Relaxed structures: Cmcm ScSi(010) on I-42d CuAlSe2(110)

6 cells of ScSi(010) on 2 of CuAlSe2(110), with [100] along [1-10]; the film is strained by +0.2% and −1.1% in the plane and +0.4% along its normal. The learned potential PET-MAD placed the film on the substrate, for up to three pairs of terminations. DFT then relaxed up to 6 Å on each side of the interface, with the rest of the substrate held and the rest of the film rigid, and the same atoms of each slab alone.

The interface (24 Al, 24 Cu, 36 Sc, 48 Se and 36 Si atoms), relaxed in r2SCAN+rVV10:
168
Lattice="4.59 6.4109 0 -8.9543 6.4109 0 0 0 50.4" pbc="T T F"
Se -3.34 2.434 6.784
Se -5.522 8.845 6.784
Se -7.859 5.699 7.179
Se -1.087 5.699 7.179
Cu -1.486 3.404 7.79
Al -5.881 6.84 7.824
Al 0.891 6.84 7.824
Cu -3.668 9.815 7.79
Cu -6.414 9.324 8.927
Cu 0.358 9.324 8.927
Se -4.434 5.476 9.117
Se 2.338 5.476 9.117
Al -2.228 6.397 9.132
Al 4.544 6.397 9.132
Se 0.108 2.388 9.188
Se -2.075 8.799 9.188
Cu -5.559 6.386 11.04
Cu 1.213 6.386 11.04
Se -3.317 2.397 11.121
Al -1.056 3.22 11.097
Se -1.074 5.612 11.112
Se -5.499 8.808 11.121
Al -3.239 9.631 11.097
Se -3.256 12.023 11.112
Cu 0 0 13.076
Se 0.033 2.411 13.068
Al -4.477 3.205 13.076
Al 2.295 3.205 13.076
Se -4.454 5.603 13.084
Se 2.318 5.603 13.084
Cu -2.182 6.411 13.076
Se -2.149 8.822 13.068
Cu -1.091 3.205 15.047
Al -5.568 6.411 15.047
Al 1.204 6.411 15.047
Se -5.545 8.809 15.039
Se 1.227 8.809 15.039
Cu -3.273 9.616 15.047
Se -7.83 5.616 15.055
Se -1.058 5.616 15.055
Al 0 0 17.018
Se 0.023 2.397 17.026
Cu -4.477 3.206 17.018
Cu 2.295 3.205 17.018
Se -4.444 5.616 17.01
Se 2.328 5.616 17.01
Al -2.182 6.411 17.018
Se -2.159 8.809 17.026
Se -3.353 2.411 18.997
Al -1.091 3.205 18.989
Se -1.068 5.603 18.981
Cu -5.568 6.411 18.989
Cu 1.204 6.411 18.989
Se -5.535 8.822 18.997
Al -3.273 9.616 18.989
Se -3.25 12.014 18.981
Cu 0 0 20.96
Se 0.033 2.411 20.952
Al -4.477 3.206 20.96
Al 2.295 3.205 20.96
Se -4.454 5.603 20.968
Se 2.318 5.603 20.968
Cu -2.182 6.411 20.96
Se -2.149 8.822 20.952
Cu -1.091 3.205 22.932
Se -7.83 5.616 22.94
Se -1.058 5.616 22.94
Al -5.568 6.411 22.932
Al 1.204 6.411 22.932
Se -5.545 8.809 22.924
Se 1.227 8.809 22.924
Cu -3.273 9.616 22.932
Se 0.028 2.374 24.876
Cu 2.283 3.202 24.889
Se -4.426 5.582 24.862
Se 2.351 5.597 24.862
Al -2.171 6.409 24.936
Se -2.135 8.808 24.868
Al -4.325 12.787 24.949
Cu 0.15 9.578 24.964
Cu -5.671 6.41 26.739
Cu 1.146 6.422 26.724
Al -1.158 3.213 26.759
Se -5.554 8.806 26.843
Al -3.321 9.653 26.766
Se -1.094 5.599 26.954
Se 1.217 8.794 26.985
Se -3.321 12.025 26.982
Se -4.381 5.638 28.63
Se -2.038 8.677 28.579
Se 0.006 2.557 28.76
Se 2.172 5.626 28.773
Al -6.552 9.619 28.927
Al -4.452 3.29 29.017
Cu -2.085 6.232 29.34
Cu -0.715 0.52 29.666
Sc -1.263 3.362 31.103
Sc 1.026 6.513 31.087
Sc -7.301 7.713 31.1
Sc -5.087 10.876 31.105
Sc -4.348 5.563 31.184
Sc -2.076 8.743 31.186
Si 0.625 9.245 31.584
Si -1.667 6.053 31.67
Si -2.416 11.424 31.692
Si 1.292 3.915 31.8
Si -4.662 8.203 31.754
Si -0.964 0.714 31.886
Si -2.495 1.796 33.327
Si -5.486 3.927 33.285
Si -0.195 4.992 33.316
Si -8.425 6.041 33.347
Si -3.177 7.133 33.324
Si -6.153 9.257 33.319
Sc -2.84 4.45 33.844
Sc -0.527 7.668 33.844
Sc 0.15 2.321 33.911
Sc 2.447 5.531 33.904
Sc -5.804 6.584 33.906
Sc -3.513 9.794 33.907
Sc -2.481 1.782 36.075
Sc -5.466 3.919 36.075
Sc -0.186 4.988 36.075
Sc -8.451 6.056 36.075
Sc -3.171 7.125 36.075
Sc -6.156 9.262 36.075
Si 0.159 2.317 36.666
Si -2.826 4.454 36.666
Si 2.454 5.523 36.666
Si -5.81 6.591 36.666
Si -0.531 7.66 36.666
Si -3.515 9.796 36.666
Si -1.335 3.386 38.26
Si -4.319 5.523 38.26
Si 0.961 6.591 38.26
Si -7.304 7.66 38.26
Si -2.024 8.728 38.26
Si -5.009 10.865 38.26
Sc -0.99 0.714 38.849
Sc -3.975 2.851 38.849
Sc 1.305 3.919 38.849
Sc -6.959 4.988 38.849
Sc -1.68 6.056 38.849
Sc -4.664 8.193 38.849
Sc -1.337 3.387 40.995
Sc -4.321 5.524 40.995
Sc 0.959 6.592 40.995
Sc -7.306 7.66 40.995
Sc -2.026 8.729 40.995
Sc -5.011 10.866 40.995
Si -0.992 0.716 41.605
Si -3.977 2.852 41.605
Si 1.303 3.921 41.605
Si -6.961 4.989 41.605
Si -1.682 6.058 41.605
Si -4.666 8.195 41.605
Si -2.484 1.787 43.19
Si -5.468 3.924 43.19
Si -0.189 4.993 43.19
Si -8.453 6.061 43.19
Si -3.173 7.13 43.19
Si -6.158 9.267 43.19
Sc 0.155 2.322 43.658
Sc -2.83 4.458 43.658
Sc 2.45 5.527 43.658
Sc -5.814 6.596 43.658
Sc -0.535 7.664 43.658
Sc -3.519 9.801 43.658

The strained slab of Cmcm ScSi(010) alone (36 Sc and 36 Si atoms), relaxed in r2SCAN+rVV10:
72
Lattice="4.59 6.4109 0 -8.9543 6.4109 0 0 0 25.6" pbc="T T F"
Sc -1.33 3.377 6.589
Sc -4.315 5.514 6.589
Sc 0.965 6.582 6.589
Sc -7.299 7.651 6.589
Sc -2.02 8.719 6.589
Sc -5.004 10.856 6.589
Si -0.985 0.706 7.004
Si -3.97 2.843 7.004
Si 1.31 3.911 7.004
Si -6.955 4.98 7.004
Si -1.675 6.048 7.004
Si -4.66 8.185 7.004
Si -2.478 1.774 8.647
Si -5.462 3.911 8.647
Si -0.183 4.979 8.647
Si -8.447 6.048 8.647
Si -3.167 7.117 8.647
Si -6.152 9.254 8.647
Sc 0.162 2.308 9.22
Sc -2.822 4.445 9.22
Sc 2.457 5.514 9.22
Sc -5.807 6.582 9.22
Sc -0.528 7.651 9.22
Sc -3.512 9.788 9.22
Sc -2.478 1.773 11.413
Sc -5.462 3.91 11.413
Sc -0.183 4.979 11.413
Sc -8.447 6.047 11.413
Sc -3.167 7.116 11.413
Sc -6.152 9.253 11.413
Si 0.163 2.308 12.004
Si -2.822 4.445 12.004
Si 2.458 5.514 12.004
Si -5.807 6.582 12.004
Si -0.527 7.651 12.004
Si -3.512 9.787 12.004
Si -1.331 3.377 13.598
Si -4.316 5.514 13.598
Si 0.964 6.582 13.598
Si -7.3 7.651 13.598
Si -2.021 8.719 13.598
Si -5.005 10.856 13.598
Sc 1.309 3.91 14.187
Sc -1.676 6.047 14.187
Sc 3.604 7.116 14.187
Sc -4.661 8.184 14.187
Sc 0.619 9.253 14.187
Sc -2.366 11.39 14.187
Sc -1.333 3.378 16.333
Sc -4.318 5.514 16.333
Sc 0.962 6.583 16.333
Sc -7.302 7.652 16.333
Sc -2.023 8.72 16.333
Sc -5.007 10.857 16.333
Si 1.307 3.912 16.942
Si -1.678 6.049 16.942
Si 3.602 7.117 16.942
Si -4.663 8.186 16.942
Si 0.617 9.254 16.942
Si -2.368 11.391 16.942
Si -2.48 1.778 18.528
Si -5.465 3.915 18.528
Si -0.185 4.984 18.528
Si -8.449 6.052 18.528
Si -3.17 7.121 18.528
Si -6.154 9.258 18.528
Sc 0.159 2.313 18.996
Sc -2.826 4.449 18.996
Sc 2.454 5.518 18.996
Sc -5.811 6.587 18.996
Sc -0.531 7.655 18.996
Sc -3.516 9.792 18.996
